Relaxed structures from a DFT study of the aqueous cleavage of the B-F bond of [B(OH)3-F]⁻ by acid hydrolysis with H3O⁺; 3 further explicit waters

They can include metastable forms and fragments. Learned potentials proposed many of the starting structures.

The reactants' complex (1 B, 1 F, 12 H and 7 O atoms, singlet), relaxed in B3LYP-D4 in a continuum of water:
21
pbc="F F F"
O -0.943 0.49 -0.563
B 0.429 0.062 -1.166
O 1.149 -0.804 -0.268
O 1.173 1.259 -1.458
F 0.07 -0.679 -2.317
O -0.607 1.851 1.627
O -2.459 -1.563 -0.07
O 1.882 2.591 0.828
O -0.246 -3.016 0.51
H -1.569 -0.295 -0.392
H 1.531 -0.324 0.481
H 0.68 1.87 -2.026
H -0.85 1.005 0.309
H 0.333 2.142 1.495
H -0.592 1.274 2.407
H -2.917 -1.887 -0.861
H -1.745 -2.228 0.116
H 1.727 2.123 -0.03
H 2.637 2.139 1.233
H -0.018 -3.748 -0.083
H 0.334 -2.263 0.229

The products' complex (1 B, 1 F, 12 H and 7 O atoms, singlet), relaxed in B3LYP-D4 in a continuum of water:
21
pbc="F F F"
O 0.617 -1.044 -0.547
B -0.549 -1.228 0.342
O -1.547 -2.059 -0.26
O -0.104 -1.676 1.622
F 0.223 -0.203 -2.725
O -1.905 1.192 -1.792
O -1.217 0.207 0.552
O 2.645 0.415 0.639
O 0.506 1.894 1.564
H 1.356 -0.545 -0.125
H -1.82 -1.746 -1.134
H -0.846 -1.836 2.222
H -2.749 0.861 -2.138
H 0.416 -0.59 -1.741
H -1.209 0.728 -2.311
H -1.546 0.609 -0.313
H -0.583 0.875 0.972
H 3.196 -0.069 1.275
H 3.272 0.845 0.035
H 0.491 1.928 2.533
H 1.351 1.442 1.33

An intermediate (1 B, 1 F, 12 H and 7 O atoms, singlet), relaxed in B3LYP-D4 in a continuum of water:
21
pbc="F F F"
O 2.149 0.776 -0.562
B 2.184 -0.38 0.165
O 3.292 -0.659 0.935
O 1.185 -1.323 0.212
F -1.807 2.246 0.349
O -0.408 -1.001 2.516
O -0.185 1.605 -1.744
O -2.27 -0.053 0.796
O -0.961 -0.962 -1.425
H 1.303 1.002 -1.014
H 3.956 0.046 0.903
H 0.439 -1.192 -0.424
H -0.636 -1.846 2.934
H -1.655 -0.389 1.504
H 0.237 -1.229 1.81
H -0.157 2.234 -2.481
H -0.764 2.005 -1.056
H -1.953 -0.5 -0.027
H -2.019 1.241 0.579
H -0.751 -0.075 -1.804
H -1.179 -1.545 -2.167

An intermediate (1 B, 1 F, 12 H and 7 O atoms, singlet), relaxed in B3LYP-D4 in a continuum of water:
21
pbc="F F F"
O -0.157 1.199 -2.638
B 0.006 0.17 -1.739
O 1.249 0.075 -1.164
O -1.054 -0.654 -1.456
F 1.38 -1.363 1.074
O -2.152 0.374 0.994
O 0.235 0.508 2.044
O -0.531 -2.813 0.039
O 1.438 2.314 0.579
H -1.04 1.212 -3.035
H 1.321 -0.563 -0.411
H -0.839 -1.476 -0.935
H -2.595 1.233 0.916
H -0.713 0.485 1.677
H -1.955 0.098 0.074
H 0.742 -0.364 1.656
H 0.691 1.286 1.583
H 0.243 -2.398 0.499
H -0.166 -3.559 -0.461
H 2.333 2.555 0.867
H 1.563 1.682 -0.162
